Relaxed point defects in In7K7Sc2O16 (R3m)

Each is one defect in a periodic cell, named by the atoms that it adds and removes. Nearby atoms may have rearranged, and its site needn't be the most stable one. Unless it was free, the lattice is the bulk crystal's, which may come from another functional.

One In vacancy (In20K21O48Sc6, net moment 1 μB), relaxed in r2SCAN:
95
Lattice="9.8642 5.6951 0 -19.7284 -22.7804 0 -13.1523 -7.5935 -12.4356" pbc="T T T"
In -19.713 -18.991 -11.868
In -16.424 -13.297 -11.943
O -19.708 -20.775 -10.564
O -21.26 -18.103 -10.563
O -18.169 -18.096 -10.563
O -24.726 -23.679 -10.42
O -23.002 -20.889 -10.417
O -16.425 -15.182 -10.429
O -14.792 -12.355 -10.428
O -13.147 -9.599 -10.419
O -9.847 -9.5 -10.417
O -8.192 -6.659 -10.429
O -6.56 -3.805 -10.417
O -1.538 -0.917 -10.421
In -22.989 -22.808 -9.376
In -11.516 -8.552 -9.375
In -4.906 -2.835 -9.375
In -21.378 -19.961 -9.263
In -18.039 -19.948 -9.263
Sc -16.358 -17.074 -9.288
In -14.757 -14.255 -9.254
Sc -13.186 -11.351 -9.288
In -9.856 -11.368 -9.262
In -8.223 -8.568 -9.254
Sc -9.865 -5.77 -9.292
In -6.564 -5.679 -9.254
O -28.002 -27.549 -8.204
O -21.281 -21.864 -8.215
O -19.711 -18.99 -8.186
O -16.441 -18.913 -8.211
O -18.021 -16.197 -8.201
O -14.828 -16.175 -8.178
O -13.114 -13.229 -8.201
O -11.552 -10.501 -8.212
O -6.559 -7.604 -8.152
O -9.852 -7.545 -8.182
O -4.866 -4.781 -8.178
O -3.274 -1.906 -8.229
K -19.707 -20.89 -6.188
K -18.057 -18.033 -6.167
K -14.788 -18.046 -6.186
K -16.429 -15.212 -6.157
K -13.138 -15.206 -6.164
K -11.494 -12.338 -6.175
K -9.857 -9.499 -6.164
K -4.902 -6.66 -6.164
K -8.207 -6.65 -6.177
K -3.274 -3.8 -6.193
K -1.642 -0.952 -6.207
K 3.315 1.901 -6.164
O -18.081 -19.915 -4.296
O -13.154 -17.119 -4.299
O -11.472 -14.231 -4.312
O -9.833 -11.424 -4.284
O -8.177 -8.552 -4.294
O -4.947 -8.551 -4.282
O -6.558 -5.728 -4.31
O -3.271 -5.701 -4.273
O -1.653 -2.842 -4.315
O 0.013 -0.008 -4.311
O 4.965 2.866 -4.286
O -16.424 -17.095 -4.241
Sc -9.851 -13.305 -3.163
Sc -6.567 -7.595 -3.16
Sc -3.263 -1.904 -3.166
In -16.423 -18.985 -3.091
In -14.787 -16.148 -3.091
In -11.485 -16.149 -3.142
In -13.137 -13.29 -3.112
In -8.2 -10.453 -3.09
In -4.91 -4.755 -3.114
In -1.634 -4.756 -3.114
In 0.014 -1.896 -3.142
In 1.651 0.937 -3.14
O -9.85 -15.13 -2.08
O -11.415 -12.402 -2.068
O -5.002 -6.692 -2.067
O -3.264 -3.709 -2.068
O -1.684 -0.99 -2.081
O 1.716 -0.988 -2.08
O -14.718 -18.066 -1.993
O -13.128 -15.195 -1.997
O -8.256 -12.39 -1.992
O -6.572 -9.434 -1.992
O 0.009 -3.797 -1.997
O 3.301 1.883 -1.996
K -12.97 -17.098 -0.083
K -8.292 -14.387 -0.083
K -11.423 -14.342 -0.085
K -9.88 -11.416 -0.105
K -4.917 -8.516 -0.105
K -1.581 -2.747 -0.086
K 1.579 -2.708 -0.082
K 3.186 -0.02 -0.085
K 4.98 2.823 -0.106
